Relaxed crystal structures

Pb2Fe5O9 (C2/m), relaxed in r2SCAN+U:
{"group": "C2/m", "cell": {"a": 10.381, "b": 6.013, "c": 7.393, "beta": 89.27}, "sites": [["Fe", "2b", 0, 0.5, 0], ["Fe", "4e", 0.25, 0.25, 0], ["Fe", "4i", -0.008, 0, 0.254], ["Pb", "4i", 0.3226, 0, 0.3794], ["O", "2c", 0, 0, 0.5], ["O", "4i", 0.1661, 0, 0.1634], ["O", "8j", 0.9017, 0.2555, 0.1786], ["O", "4i", 0.668, 0, 0.1251]]}

Pb2Fe3O6Br (P-1), relaxed in r2SCAN+U:
{"group": "P-1", "cell": {"a": 5.189, "b": 5.173, "c": 9.151, "alpha": 79.54, "beta": 95.28, "gamma": 119.99}, "sites": [["Fe", "1a", 0, 0, 0], ["Fe", "2i", 0.3282, 0.6581, 0.0014], ["Pb", "2i", 0.6619, 0.903, 0.3052], ["O", "2i", 0.3503, 0.9628, 0.122], ["O", "2i", -0.0126, 0.2817, 0.1186], ["O", "2i", 0.6653, 0.6423, 0.1172], ["Br", "1g", 0, 0.5, 0.5]]}

Fe8O9 (R-3), relaxed in r2SCAN+U:
{"group": "R-3", "cell": {"a": 5.286, "c": 22.445}, "sites": [["Fe", "6c", 0, 0, 0.3333], ["Fe", "18f", 0.6686, -0.0042, 0.11], ["O", "18f", 0.38, 0.0016, 0.0541], ["O", "6c", 0, 0, 0.1588], ["O", "3b", 0, 0, 0.5]]}

Fe2O3 (P1), relaxed in r2SCAN+U:
{"group": "P1", "cell": {"a": 5.946, "b": 5.918, "c": 7.733, "alpha": 80.03, "beta": 111.53, "gamma": 119.55}, "sites": [["Fe", "1a", 0, 0, 0], ["Fe", "1a", 0.3783, 0.6829, 0.1023], ["Fe", "1a", 0.6028, 0.342, 0.9233], ["Fe", "1a", -0.0193, 0.6798, 0.3465], ["Fe", "1a", 0.5, 0.2024, 0.3529], ["Fe", "1a", 0.004, 0.1806, 0.371], ["Fe", "1a", 0.9943, 0.3816, 0.6974], ["Fe", "1a", 0.5009, 0.8312, 0.6748], ["O", "1a", 0.2341, 0.8574, 0.1787], ["O", "1a", 0.2369, 0.3334, 0.1935], ["O", "1a", 0.7746, 0.8723, 0.1901], ["O", "1a", 0.7569, 0.3473, 0.1912], ["O", "1a", 0.7424, 0.1673, 0.84], ["O", "1a", 0.7378, 0.6935, 0.8512], ["O", "1a", 0.2273, 0.2012, 0.8554], ["O", "1a", 0.2685, 0.6897, 0.8455], ["O", "1a", 0.245, 0.0065, 0.4927], ["O", "1a", 0.7472, 0.0519, 0.5151], ["O", "1a", 0.2182, 0.5185, 0.5157], ["O", "1a", 0.7598, 0.5097, 0.5028]]}

Fe2O3 (Cmc21), relaxed in r2SCAN+U:
{"group": "Cmc2_1", "cell": {"a": 3.02, "b": 14.82, "c": 9.541}, "sites": [["Fe", "4a", 0, 0.8873, 0.065], ["Fe", "4a", 0, 0.1177, 0.1412], ["Fe", "4a", 0, 0.4587, 0.3606], ["Fe", "4a", 0, 0.7687, 0.3655], ["O", "4a", 0, 0.3271, 0.0009], ["O", "4a", 0, 0.0025, -0.0149], ["O", "4a", 0, 0.6586, -0.0099], ["O", "4a", 0, 0.8902, 0.2607], ["O", "4a", 0, 0.5547, 0.2289], ["O", "4a", 0, 0.2211, 0.2597]]}
